Relaxed structures: CaY on amorphous HfO2

The learned potential PET-MAD made the oxide and the electrode by melting and quenching. DFT then relaxed the atoms toward forces of 0.1 eV/Å.

A periodic stack of oxide and electrode (Ca16Hf42O84Y16), relaxed in r2SCAN:
158
Lattice="10.5 0 0 0 10.5 0 0 0 25.8039" pbc="T T T"
O 5.302 4 0.136
O 9.294 0.475 0.227
Hf 1.04 0.376 0.29
O 9.097 7.614 0.393
O 7.145 9.326 0.39
O 7.531 5.671 0.621
Hf 4.263 5.812 0.572
O 2.777 7.37 0.619
Hf 7.73 3.725 0.731
Hf 0.653 7.326 0.911
O 5.222 1.472 1.144
Hf 3.648 2.936 1.231
Hf 7.331 7.603 1.406
O 9.663 3.324 1.598
O 5.322 7.307 1.58
O 2.203 9.799 1.647
O 1.695 3.434 1.848
Hf 3.892 8.783 1.939
O 0.527 0.914 2.196
O 7.318 2.592 2.276
O 4.126 4.839 2.336
Hf 9.079 1.319 2.534
O 0.222 5.861 2.496
O 0.146 8.346 2.531
O 7.487 0.195 2.987
O 4.803 10.155 3.013
Hf 5.82 1.494 3.146
O 8.134 8.069 3.113
O 3.942 2.432 3.188
Hf 0.451 3.956 3.381
Hf 1.12 9.837 3.506
O 3.151 8.246 3.757
O 7.351 5.622 4.005
Hf 9.762 7.038 3.985
O 9.233 2.61 4.105
O 9.768 10.482 4.203
Hf 4.048 4.25 4.287
O 2.148 5.059 4.529
O 5.988 3.167 4.604
O 2.446 0.203 4.727
Hf 7.739 9.604 4.748
O 9.824 5.124 4.799
O 0.793 8.019 4.975
O 5.988 8.506 5.006
Hf 4.274 9.695 5.007
O 6.037 0.522 5.058
O 1.031 2.742 5.104
Hf 7.969 3.957 5.147
O 4.598 5.942 5.378
Hf 6.648 6.654 5.467
Hf 2.555 6.935 5.542
O 8.502 7.733 5.573
Hf 9.651 1.627 6.107
O 3.842 3.142 6.097
Hf 2.304 1.652 6.335
Hf 5.553 2.003 6.417
O 3.48 8.462 6.449
O 7.607 2.298 6.483
O 8.478 10.313 6.482
Y 0.615 4.459 6.622
O 4.11 0.516 6.667
O 7.079 5.087 6.672
O 0.701 0.476 6.924
Ca 10.309 8.811 6.984
Ca 4.657 5.069 7.769
Ca 7.987 3.617 8.423
Y 3.631 9.569 8.369
Ca 7.546 0.089 8.549
Y 0.711 1.665 9.076
Y 1.653 5.964 9.415
Ca 8.422 7.03 9.831
Y 4.099 2.34 10.159
Ca 0.894 8.963 11.154
Ca 5.059 8.545 11.734
Y 9.903 4.137 11.799
Y 6.315 4.763 11.792
Ca 8.073 0.856 12.224
Y 2.926 5.029 12.663
Ca 1.691 1.477 13.033
Ca 9.016 7.176 13.719
Y 4.951 2.555 13.816
Ca 2.449 8.299 14.62
Y 8.004 3.241 14.984
Y 5.748 6.005 15.124
Y 9.934 0.041 15.559
Ca 6.166 10.049 15.661
Ca 0.916 3.867 15.828
Y 10.155 7.295 17.285
Ca 4.24 3.613 17.439
Y 2.674 0.344 17.481
Y 3.475 7.511 18.115
Ca 8.002 4.899 18.319
O 3.391 5.419 18.895
O 1.277 7.144 18.911
Y 9.763 1.508 19.036
Hf 1.416 5.034 19.137
O 8.761 7.085 19.081
Ca 6.85 8.409 19.075
O 1.353 0.653 19.313
Hf 0.956 9.103 19.738
O 0.785 3.214 19.934
O 6.551 3.9 19.861
O 4.785 7.684 20.036
O 4.162 3.31 20.127
Hf 4.994 5.319 20.115
Hf 2.556 2.029 20.242
O 7.877 1.648 20.332
Hf 5.745 1.865 20.284
O 9.599 10.151 20.287
O 9.263 4.68 20.373
Hf 4.112 9.537 20.727
O 6.121 10.335 20.684
Hf 8.976 6.835 21.058
O 6.928 6.004 21.2
O 0.143 7.889 21.256
O 1.741 5.213 21.39
O 2.158 9.34 21.405
O 7.708 8.404 21.521
O 3.82 1.03 21.645
Hf 7.692 4.029 21.622
Hf 8.086 10.419 21.566
Hf 0.259 3.844 21.898
O 4.443 5.733 22.024
O 1.532 2.17 22.107
O 6.243 2.644 22.16
O 9.11 2.63 22.459
O 9.249 5.348 22.627
Hf 5.994 6.962 22.803
O 4.781 8.646 22.781
Hf 0.783 8.814 22.974
Hf 2.734 5.379 23.173
O 9.81 10.33 23.215
Hf 2.886 1.553 23.486
O 3.689 3.519 23.453
O 6.866 4.854 23.538
O 2.08 7.318 23.588
O 9.692 7.672 23.633
O 1.104 4.278 23.705
O 7.496 0.103 23.805
Hf 5.591 3.277 23.963
O 2.314 10.097 23.986
O 4.853 1.308 24.121
O 7.307 7.458 24.246
Hf 9.015 1.723 24.253
O 4.557 6.568 24.44
Hf 3.597 8.464 24.366
Hf 8.794 5.987 24.533
O 0.451 1.961 24.824
Hf 8.78 9.147 24.814
O 9.102 3.804 24.982
O 7.145 2.255 25.147
O 0.49 9.026 25.374
Hf 5.996 0.383 25.452
O 0.106 5.756 25.591
O 2.665 1.729 25.72
O 2.727 4.667 25.715
Hf 0.741 3.843 25.764
O 4.511 9.499 25.798

A periodic stack of oxide and electrode (Ca16Hf42O84Y16), relaxed in r2SCAN:
158
Lattice="10.5 0 0 0 10.5 0 0 0 25.5333" pbc="T T T"
Hf 5.355 1.743 0.034
Hf 3.175 9.341 0.194
Hf 8.158 9.566 0.193
Hf 5.38 7.001 0.26
O 9.626 8.198 0.615
O 1.719 0.413 0.689
O 1.364 5.526 0.913
O 6.973 0.716 1.191
O 6.66 8.592 1.168
O 4.265 0.41 1.293
O 4.084 5.477 1.306
O 6.841 5.774 1.29
O 1.545 8.293 1.317
O 5.419 2.867 1.648
O 9.227 4.81 1.643
O 10.268 2.222 1.718
O 4.26 8.257 1.725
O 2.431 2.852 1.84
Hf 0.599 4.077 2.203
Hf 2.726 6.854 2.231
O 8.975 10.069 2.193
Hf 5.674 9.883 2.443
Hf 2.447 0.898 2.602
Hf 8.495 1.461 2.603
Hf 4.135 3.884 2.618
Hf 10.288 8.52 2.626
Hf 7.751 5.421 3.039
O 1.06 10.084 3.225
O 2.32 4.894 3.305
O 8.925 7.085 3.361
O 7.887 3.353 3.497
O 1.13 7.165 3.569
O 3.822 10.256 3.629
O 5.677 4.762 3.686
O 6.707 0.957 3.804
O 10.384 4.423 4.061
O 3.782 7.094 4.133
O 4.275 2.672 4.343
O 5.971 8.977 4.257
O 9.412 1.29 4.396
O 1.747 1.712 4.416
Hf 6.344 2.942 4.833
O 9.721 9.092 4.771
O 7.141 6.309 4.893
Hf 1.372 5.72 5.011
Hf 3.917 8.888 5.128
Hf 0.58 0.018 5.188
Hf 5.178 5.948 5.408
Hf 9.833 2.952 5.507
Hf 8.724 7.466 5.463
Hf 6.785 10.334 5.57
Hf 2.728 2.974 5.672
O 3.227 5 5.822
O 2.148 9.416 5.973
O 10.382 6.578 6.103
O 0.982 3.979 6.257
O 5.653 4.203 6.335
O 6.452 1.645 6.457
O 5.066 9.966 6.529
O 0.199 1.418 6.622
O 7.654 8.835 6.563
O 4.469 7.45 6.657
O 3.185 2.316 7.42
Ca 7.267 3.746 7.894
Y 6.079 8.183 8.049
Y 4.858 1.1 8.109
Ca 10.355 5.534 8.089
Ca 2.467 8.414 8.138
Ca 3.851 4.772 8.172
Ca 1.102 1.687 8.712
Ca 7.871 6.534 10.703
Ca 7.813 10.264 10.901
Ca 1.397 4.985 11.194
Ca 5.008 3.07 11.323
Y 4.193 9.989 11.263
Y 0.71 8.599 11.424
Ca 4.405 6.694 11.51
Ca 8.9 3.084 11.566
Y 1.687 1.562 12.605
Y 9.593 6.28 13.617
Y 6.817 8.359 14.047
Y 2.678 8.511 14.268
Y 9.823 10.107 14.314
Ca 5.994 1.319 14.517
Ca 6.081 4.975 14.508
Y 2.275 4.755 14.691
Y 9.811 3.008 14.983
Y 2.227 1.054 16.177
Y 0.036 7.312 16.531
Y 8.246 4.988 17.368
Ca 3.852 7.067 17.461
Ca 5.863 9.972 17.613
Y 5.04 3.605 18.001
Ca 8.819 1.527 18.119
Y 0.833 4.047 18.154
O 1.94 0.707 18.3
O 10.229 8.051 18.531
O 2.848 3.363 18.819
O 5.698 8.013 18.833
O 2.893 8.349 19.146
Hf 1.141 9.427 19.06
O 7.276 0.31 19.228
O 4.585 5.355 19.434
O 4.619 0.066 19.505
O 7.024 3.132 19.455
O 8.347 5.612 19.542
O 9.908 0.079 19.722
Hf 3.154 1.5 19.744
O 9.928 2.896 19.757
Hf 6.291 6.344 19.791
Hf 10.203 6.619 20.011
O 1.344 5.395 20.068
Hf 4.406 8.739 20.336
Hf 6.014 1.561 20.405
Hf 3.095 4.516 20.536
Hf 8.212 9.824 20.714
O 1.756 0.139 20.792
O 0.798 8.218 20.854
Hf 8.268 4.012 20.991
Hf 0.13 1.521 21.091
O 8.393 7.845 21.071
O 2.02 2.695 21.255
O 6.254 9.85 21.446
O 6.69 5.295 21.568
O 9.635 5.558 21.831
O 4.399 1.261 21.855
O 8.897 0.617 22.049
O 6.87 2.683 22.041
O 3.533 9.079 22.14
O 9.711 2.93 22.292
O 3.966 4.068 22.318
Hf 1.455 9.293 22.421
Hf 3.074 2.18 23.082
Hf 8.508 7.214 23.05
O 1.181 0.873 23.226
Hf 5.853 4.517 23.236
Hf 5.19 9.996 23.168
O 10.289 8.156 23.324
Hf 10.455 4.498 23.41
Hf 8.157 2.083 23.582
O 1.568 5.824 23.759
O 7.641 8.743 23.941
O 6.513 0.788 24.09
O 6.999 6.115 24.23
O 3.829 0.596 24.325
O 1.573 3.259 24.316
O 4.603 5.794 24.281
O 1.95 8.783 24.287
O 4.186 3.168 24.606
O 9.592 5.987 24.554
O 4.85 8.679 24.67
O 6.809 3.292 24.807
O 9.232 0.69 24.877
O 9.551 3.253 24.884
Hf 2.924 4.966 24.997
Hf 0.757 7.318 25.067
Hf 0.476 1.604 25.202
Hf 8.131 4.811 25.425
